Relaxed structures from a DFT study of an adlayer of atomic Cl on Ir(111)

They can include metastable forms and reference structures, such as a clean host or a free molecule. Learned potentials proposed many of the starting structures, and made any amorphous part.

A slab (Cl11Ir96), relaxed in rev-vdW-DF2 with the first 64 atoms held:
107
Lattice="10.9144 0 0 -5.4572 9.4522 0 0 0 27.5" pbc="T T F"
Ir 1.364 0.788 6
Ir 4.093 0.788 6
Ir 6.822 0.788 6
Ir 9.55 0.788 6
Ir 0 3.151 6
Ir 2.729 3.151 6
Ir 5.457 3.151 6
Ir 8.186 3.151 6
Ir -1.364 5.514 6
Ir 1.364 5.514 6
Ir 4.093 5.514 6
Ir 6.822 5.514 6
Ir -2.729 7.877 6
Ir 0 7.877 6
Ir 2.729 7.877 6
Ir 5.457 7.877 6
Ir 0 0 8.228
Ir 2.729 0 8.228
Ir 5.457 0 8.228
Ir 8.186 0 8.228
Ir -1.364 2.363 8.228
Ir 1.364 2.363 8.228
Ir 4.093 2.363 8.228
Ir 6.822 2.363 8.228
Ir -2.729 4.726 8.228
Ir 0 4.726 8.228
Ir 2.729 4.726 8.228
Ir 5.457 4.726 8.228
Ir -4.093 7.089 8.228
Ir -1.364 7.089 8.228
Ir 1.364 7.089 8.228
Ir 4.093 7.089 8.228
Ir 0 1.575 10.456
Ir 2.729 1.575 10.456
Ir 5.457 1.575 10.456
Ir 8.186 1.575 10.456
Ir -1.364 3.938 10.456
Ir 1.364 3.938 10.456
Ir 4.093 3.938 10.456
Ir 6.822 3.938 10.456
Ir -2.729 6.301 10.456
Ir 0 6.301 10.456
Ir 2.729 6.301 10.456
Ir 5.457 6.301 10.456
Ir -4.093 8.665 10.456
Ir -1.364 8.665 10.456
Ir 1.364 8.665 10.456
Ir 4.093 8.665 10.456
Ir 1.364 0.788 12.684
Ir 4.093 0.788 12.684
Ir 6.822 0.788 12.684
Ir 9.55 0.788 12.684
Ir 0 3.151 12.684
Ir 2.729 3.151 12.684
Ir 5.457 3.151 12.684
Ir 8.186 3.151 12.684
Ir -1.364 5.514 12.684
Ir 1.364 5.514 12.684
Ir 4.093 5.514 12.684
Ir 6.822 5.514 12.684
Ir -2.729 7.877 12.684
Ir 0 7.877 12.684
Ir 2.729 7.877 12.684
Ir 5.457 7.877 12.684
Ir 0.004 0.005 14.901
Ir 5.461 0.005 14.901
Ir -1.366 2.364 14.911
Ir 1.362 2.357 14.901
Ir 4.102 2.359 14.897
Ir 6.83 2.364 14.916
Ir -2.725 4.718 14.916
Ir 0.005 4.723 14.947
Ir 2.732 4.72 14.914
Ir 5.462 4.723 14.947
Ir -4.085 7.083 14.897
Ir -1.366 7.083 14.901
Ir 1.363 7.09 14.908
Ir 4.1 7.089 14.914
Ir -2.724 9.449 14.937
Ir 2.734 9.45 14.947
Ir 2.74 1.529 17.074
Ir 8.196 1.542 17.088
Ir 0.024 1.562 17.136
Ir 5.46 1.563 17.137
Ir -1.331 3.946 17.088
Ir 1.358 3.93 17.074
Ir 4.115 3.93 17.08
Ir 6.803 3.949 17.08
Ir -2.716 6.305 17.137
Ir -0.003 6.288 17.074
Ir 2.738 6.296 17.133
Ir 5.475 6.286 17.08
Ir -4.047 8.678 17.074
Ir -1.394 8.682 17.07
Ir 1.374 8.674 17.074
Ir 4.097 8.674 17.074
Cl 2.737 2.914 19.013
Cl 8.195 3.145 18.999
Cl -0.199 7.992 19.018
Cl 5.666 7.988 19.013
Cl 0.053 4.742 19.105
Cl 5.424 4.745 19.106
Cl 2.741 9.398 19.104
Cl 0.023 1.562 19.461
Cl 5.468 1.568 19.461
Cl -2.717 6.296 19.461
Cl 2.735 6.298 19.452

A slab (Cl12Ir96), relaxed in rev-vdW-DF2 with the first 64 atoms held:
108
Lattice="10.9144 0 0 -5.4572 9.4522 0 0 0 27.5" pbc="T T F"
Ir 1.364 0.788 6
Ir 4.093 0.788 6
Ir 6.822 0.788 6
Ir 9.55 0.788 6
Ir 0 3.151 6
Ir 2.729 3.151 6
Ir 5.457 3.151 6
Ir 8.186 3.151 6
Ir -1.364 5.514 6
Ir 1.364 5.514 6
Ir 4.093 5.514 6
Ir 6.822 5.514 6
Ir -2.729 7.877 6
Ir 0 7.877 6
Ir 2.729 7.877 6
Ir 5.457 7.877 6
Ir 0 0 8.228
Ir 2.729 0 8.228
Ir 5.457 0 8.228
Ir 8.186 0 8.228
Ir -1.364 2.363 8.228
Ir 1.364 2.363 8.228
Ir 4.093 2.363 8.228
Ir 6.822 2.363 8.228
Ir -2.729 4.726 8.228
Ir 0 4.726 8.228
Ir 2.729 4.726 8.228
Ir 5.457 4.726 8.228
Ir -4.093 7.089 8.228
Ir -1.364 7.089 8.228
Ir 1.364 7.089 8.228
Ir 4.093 7.089 8.228
Ir 0 1.575 10.456
Ir 2.729 1.575 10.456
Ir 5.457 1.575 10.456
Ir 8.186 1.575 10.456
Ir -1.364 3.938 10.456
Ir 1.364 3.938 10.456
Ir 4.093 3.938 10.456
Ir 6.822 3.938 10.456
Ir -2.729 6.301 10.456
Ir 0 6.301 10.456
Ir 2.729 6.301 10.456
Ir 5.457 6.301 10.456
Ir -4.093 8.665 10.456
Ir -1.364 8.665 10.456
Ir 1.364 8.665 10.456
Ir 4.093 8.665 10.456
Ir 1.364 0.788 12.684
Ir 4.093 0.788 12.684
Ir 6.822 0.788 12.684
Ir 9.55 0.788 12.684
Ir 0 3.151 12.684
Ir 2.729 3.151 12.684
Ir 5.457 3.151 12.684
Ir 8.186 3.151 12.684
Ir -1.364 5.514 12.684
Ir 1.364 5.514 12.684
Ir 4.093 5.514 12.684
Ir 6.822 5.514 12.684
Ir -2.729 7.877 12.684
Ir 0 7.877 12.684
Ir 2.729 7.877 12.684
Ir 5.457 7.877 12.684
Ir -1.357 2.361 14.911
Ir 1.367 2.361 14.906
Ir 4.1 2.361 14.911
Ir 6.824 2.361 14.906
Ir -2.722 4.722 14.945
Ir 0.005 4.721 14.911
Ir 2.735 4.722 14.945
Ir 5.462 4.721 14.911
Ir -4.086 7.087 14.911
Ir -1.362 7.087 14.906
Ir 1.371 7.087 14.911
Ir 4.096 7.087 14.906
Ir -5.451 9.448 14.945
Ir -2.724 9.447 14.911
Ir 0.007 9.448 14.945
Ir 2.734 9.447 14.911
Ir 0.011 1.544 17.081
Ir 5.468 1.544 17.081
Ir 2.742 1.567 17.133
Ir 8.2 1.567 17.133
Ir -1.378 3.946 17.075
Ir 1.397 3.944 17.082
Ir 4.079 3.946 17.075
Ir 6.854 3.944 17.082
Ir -2.718 6.27 17.081
Ir 0.014 6.293 17.133
Ir 2.74 6.27 17.082
Ir 5.471 6.293 17.133
Ir -4.107 8.672 17.075
Ir -1.332 8.67 17.082
Ir 1.35 8.672 17.075
Ir 4.126 8.671 17.082
Cl 0.009 3.145 18.998
Cl 5.467 3.145 18.997
Cl -2.719 7.871 18.997
Cl 2.738 7.871 18.998
Cl -2.716 4.72 19.138
Cl 2.741 4.718 19.138
Cl -5.445 9.444 19.138
Cl 0.013 9.445 19.138
Cl 2.743 1.567 19.454
Cl 8.2 1.567 19.454
Cl 0.015 6.293 19.454
Cl 5.471 6.293 19.454

A slab (Cl12Ir96), relaxed in rev-vdW-DF2 with the first 64 atoms held:
108
Lattice="10.9144 0 0 -5.4572 9.4522 0 0 0 27.5" pbc="T T F"
Ir 1.364 0.788 6
Ir 4.093 0.788 6
Ir 6.822 0.788 6
Ir 9.55 0.788 6
Ir 0 3.151 6
Ir 2.729 3.151 6
Ir 5.457 3.151 6
Ir 8.186 3.151 6
Ir -1.364 5.514 6
Ir 1.364 5.514 6
Ir 4.093 5.514 6
Ir 6.822 5.514 6
Ir -2.729 7.877 6
Ir 0 7.877 6
Ir 2.729 7.877 6
Ir 5.457 7.877 6
Ir 0 0 8.228
Ir 2.729 0 8.228
Ir 5.457 0 8.228
Ir 8.186 0 8.228
Ir -1.364 2.363 8.228
Ir 1.364 2.363 8.228
Ir 4.093 2.363 8.228
Ir 6.822 2.363 8.228
Ir -2.729 4.726 8.228
Ir 0 4.726 8.228
Ir 2.729 4.726 8.228
Ir 5.457 4.726 8.228
Ir -4.093 7.089 8.228
Ir -1.364 7.089 8.228
Ir 1.364 7.089 8.228
Ir 4.093 7.089 8.228
Ir 0 1.575 10.456
Ir 2.729 1.575 10.456
Ir 5.457 1.575 10.456
Ir 8.186 1.575 10.456
Ir -1.364 3.938 10.456
Ir 1.364 3.938 10.456
Ir 4.093 3.938 10.456
Ir 6.822 3.938 10.456
Ir -2.729 6.301 10.456
Ir 0 6.301 10.456
Ir 2.729 6.301 10.456
Ir 5.457 6.301 10.456
Ir -4.093 8.665 10.456
Ir -1.364 8.665 10.456
Ir 1.364 8.665 10.456
Ir 4.093 8.665 10.456
Ir 1.364 0.788 12.684
Ir 4.093 0.788 12.684
Ir 6.822 0.788 12.684
Ir 9.55 0.788 12.684
Ir 0 3.151 12.684
Ir 2.729 3.151 12.684
Ir 5.457 3.151 12.684
Ir 8.186 3.151 12.684
Ir -1.364 5.514 12.684
Ir 1.364 5.514 12.684
Ir 4.093 5.514 12.684
Ir 6.822 5.514 12.684
Ir -2.729 7.877 12.684
Ir 0 7.877 12.684
Ir 2.729 7.877 12.684
Ir 5.457 7.877 12.684
Ir -1.355 2.365 14.921
Ir 1.372 2.387 14.874
Ir 4.102 2.366 14.921
Ir 6.829 2.388 14.874
Ir -4.085 7.076 14.946
Ir 1.374 7.076 14.946
Ir -2.72 9.434 14.875
Ir 0.002 9.433 14.878
Ir 2.736 9.434 14.875
Ir 5.459 9.433 14.877
Ir -2.72 4.74 14.963
Ir 0.005 4.743 14.959
Ir 2.737 4.74 14.964
Ir 5.462 4.743 14.96
Ir -1.359 7.086 14.96
Ir 4.098 7.085 14.959
Ir -0.001 1.565 17.017
Ir 2.751 1.566 17.019
Ir 5.458 1.565 17.017
Ir 8.209 1.565 17.018
Ir -4.086 8.644 17.039
Ir 1.373 8.644 17.039
Ir -1.35 3.88 17.143
Ir 4.107 3.88 17.142
Ir -1.356 8.688 17.123
Ir 4.101 8.689 17.124
Ir 1.376 3.909 17.154
Ir 6.834 3.908 17.153
Ir -2.718 6.296 17.168
Ir 0.005 6.299 17.169
Ir 2.74 6.296 17.168
Ir 5.462 6.299 17.168
Cl 1.371 0.742 18.893
Cl 6.831 0.741 18.894
Cl -1.351 3.442 19.401
Cl 4.106 3.442 19.4
Cl 1.377 3.675 19.435
Cl 6.835 3.675 19.433
Cl -2.724 6.416 19.439
Cl 0.023 6.415 19.438
Cl 2.733 6.414 19.438
Cl 5.481 6.416 19.437
Cl -1.355 9.13 19.418
Cl 4.105 9.132 19.42

A slab (Cl12Ir96), relaxed in rev-vdW-DF2 with the first 64 atoms held:
108
Lattice="10.9144 0 0 -5.4572 9.4522 0 0 0 27.5" pbc="T T F"
Ir 1.364 0.788 6
Ir 4.093 0.788 6
Ir 6.822 0.788 6
Ir 9.55 0.788 6
Ir 0 3.151 6
Ir 2.729 3.151 6
Ir 5.457 3.151 6
Ir 8.186 3.151 6
Ir -1.364 5.514 6
Ir 1.364 5.514 6
Ir 4.093 5.514 6
Ir 6.822 5.514 6
Ir -2.729 7.877 6
Ir 0 7.877 6
Ir 2.729 7.877 6
Ir 5.457 7.877 6
Ir 0 0 8.228
Ir 2.729 0 8.228
Ir 5.457 0 8.228
Ir 8.186 0 8.228
Ir -1.364 2.363 8.228
Ir 1.364 2.363 8.228
Ir 4.093 2.363 8.228
Ir 6.822 2.363 8.228
Ir -2.729 4.726 8.228
Ir 0 4.726 8.228
Ir 2.729 4.726 8.228
Ir 5.457 4.726 8.228
Ir -4.093 7.089 8.228
Ir -1.364 7.089 8.228
Ir 1.364 7.089 8.228
Ir 4.093 7.089 8.228
Ir 0 1.575 10.456
Ir 2.729 1.575 10.456
Ir 5.457 1.575 10.456
Ir 8.186 1.575 10.456
Ir -1.364 3.938 10.456
Ir 1.364 3.938 10.456
Ir 4.093 3.938 10.456
Ir 6.822 3.938 10.456
Ir -2.729 6.301 10.456
Ir 0 6.301 10.456
Ir 2.729 6.301 10.456
Ir 5.457 6.301 10.456
Ir -4.093 8.665 10.456
Ir -1.364 8.665 10.456
Ir 1.364 8.665 10.456
Ir 4.093 8.665 10.456
Ir 1.364 0.788 12.684
Ir 4.093 0.788 12.684
Ir 6.822 0.788 12.684
Ir 9.55 0.788 12.684
Ir 0 3.151 12.684
Ir 2.729 3.151 12.684
Ir 5.457 3.151 12.684
Ir 8.186 3.151 12.684
Ir -1.364 5.514 12.684
Ir 1.364 5.514 12.684
Ir 4.093 5.514 12.684
Ir 6.822 5.514 12.684
Ir -2.729 7.877 12.684
Ir 0 7.877 12.684
Ir 2.729 7.877 12.684
Ir 5.457 7.877 12.684
Ir -1.355 2.367 14.921
Ir 1.372 2.388 14.874
Ir 4.102 2.367 14.92
Ir 6.829 2.388 14.874
Ir -4.084 7.077 14.946
Ir 1.373 7.077 14.946
Ir -2.721 9.435 14.875
Ir 0.002 9.434 14.877
Ir 2.736 9.435 14.875
Ir 5.459 9.434 14.877
Ir -2.721 4.741 14.963
Ir 0.005 4.744 14.959
Ir 2.736 4.741 14.963
Ir 5.462 4.744 14.959
Ir -1.36 7.087 14.959
Ir 4.098 7.087 14.958
Ir -0.001 1.566 17.017
Ir 2.752 1.567 17.018
Ir 5.456 1.566 17.017
Ir 8.208 1.567 17.018
Ir -4.085 8.645 17.039
Ir 1.372 8.645 17.039
Ir -1.35 3.882 17.142
Ir 4.107 3.882 17.141
Ir -1.357 8.69 17.122
Ir 4.101 8.69 17.122
Ir 1.376 3.91 17.153
Ir 6.833 3.91 17.152
Ir -2.718 6.297 17.168
Ir 0.005 6.3 17.168
Ir 2.74 6.298 17.168
Ir 5.462 6.3 17.168
Cl 1.371 0.743 18.893
Cl 6.829 0.743 18.893
Cl -1.351 3.442 19.4
Cl 4.106 3.444 19.399
Cl 1.378 3.675 19.434
Cl 6.833 3.675 19.433
Cl -2.724 6.415 19.439
Cl 0.022 6.416 19.438
Cl 2.733 6.415 19.439
Cl 5.479 6.417 19.438
Cl -1.354 9.133 19.418
Cl 4.103 9.133 19.417

A slab (Cl16Ir96), relaxed in rev-vdW-DF2 with the first 64 atoms held:
112
Lattice="10.9144 0 0 -5.4572 9.4522 0 0 0 27.5" pbc="T T F"
Ir 1.364 0.788 6
Ir 4.093 0.788 6
Ir 6.822 0.788 6
Ir 9.55 0.788 6
Ir 0 3.151 6
Ir 2.729 3.151 6
Ir 5.457 3.151 6
Ir 8.186 3.151 6
Ir -1.364 5.514 6
Ir 1.364 5.514 6
Ir 4.093 5.514 6
Ir 6.822 5.514 6
Ir -2.729 7.877 6
Ir 0 7.877 6
Ir 2.729 7.877 6
Ir 5.457 7.877 6
Ir 0 0 8.228
Ir 2.729 0 8.228
Ir 5.457 0 8.228
Ir 8.186 0 8.228
Ir -1.364 2.363 8.228
Ir 1.364 2.363 8.228
Ir 4.093 2.363 8.228
Ir 6.822 2.363 8.228
Ir -2.729 4.726 8.228
Ir 0 4.726 8.228
Ir 2.729 4.726 8.228
Ir 5.457 4.726 8.228
Ir -4.093 7.089 8.228
Ir -1.364 7.089 8.228
Ir 1.364 7.089 8.228
Ir 4.093 7.089 8.228
Ir 0 1.575 10.456
Ir 2.729 1.575 10.456
Ir 5.457 1.575 10.456
Ir 8.186 1.575 10.456
Ir -1.364 3.938 10.456
Ir 1.364 3.938 10.456
Ir 4.093 3.938 10.456
Ir 6.822 3.938 10.456
Ir -2.729 6.301 10.456
Ir 0 6.301 10.456
Ir 2.729 6.301 10.456
Ir 5.457 6.301 10.456
Ir -4.093 8.665 10.456
Ir -1.364 8.665 10.456
Ir 1.364 8.665 10.456
Ir 4.093 8.665 10.456
Ir 1.364 0.788 12.684
Ir 4.093 0.788 12.684
Ir 6.822 0.788 12.684
Ir 9.55 0.788 12.684
Ir 0 3.151 12.684
Ir 2.729 3.151 12.684
Ir 5.457 3.151 12.684
Ir 8.186 3.151 12.684
Ir -1.364 5.514 12.684
Ir 1.364 5.514 12.684
Ir 4.093 5.514 12.684
Ir 6.822 5.514 12.684
Ir -2.729 7.877 12.684
Ir 0 7.877 12.684
Ir 2.729 7.877 12.684
Ir 5.457 7.877 12.684
Ir 0.006 0.002 14.922
Ir 2.735 0.002 14.922
Ir 5.464 0.002 14.922
Ir 8.192 0.002 14.922
Ir -1.358 2.365 14.922
Ir 1.371 2.365 14.922
Ir 4.099 2.365 14.922
Ir 6.828 2.365 14.922
Ir -2.722 4.729 14.922
Ir 0.006 4.728 14.922
Ir 2.735 4.728 14.922
Ir 5.464 4.728 14.922
Ir -4.087 7.091 14.922
Ir -1.358 7.091 14.922
Ir 1.371 7.091 14.922
Ir 4.099 7.091 14.922
Ir 0.008 1.579 17.114
Ir 2.736 1.579 17.114
Ir 5.465 1.579 17.114
Ir 8.194 1.579 17.114
Ir -1.357 3.942 17.114
Ir 1.372 3.942 17.114
Ir 4.101 3.942 17.114
Ir 6.829 3.942 17.114
Ir -2.721 6.305 17.114
Ir 0.008 6.305 17.114
Ir 2.736 6.305 17.114
Ir 5.465 6.304 17.114
Ir -4.085 8.668 17.114
Ir -1.357 8.668 17.113
Ir 1.372 8.668 17.114
Ir 4.101 8.668 17.114
Cl 0.009 1.58 19.38
Cl 2.738 1.581 19.379
Cl 5.466 1.581 19.379
Cl 8.195 1.58 19.379
Cl -1.356 3.944 19.379
Cl 1.373 3.943 19.379
Cl 4.102 3.944 19.379
Cl 6.83 3.944 19.38
Cl -2.72 6.306 19.379
Cl 0.009 6.306 19.38
Cl 2.738 6.306 19.378
Cl 5.467 6.307 19.379
Cl -4.085 8.67 19.379
Cl -1.355 8.669 19.378
Cl 1.374 8.669 19.379
Cl 4.102 8.669 19.379
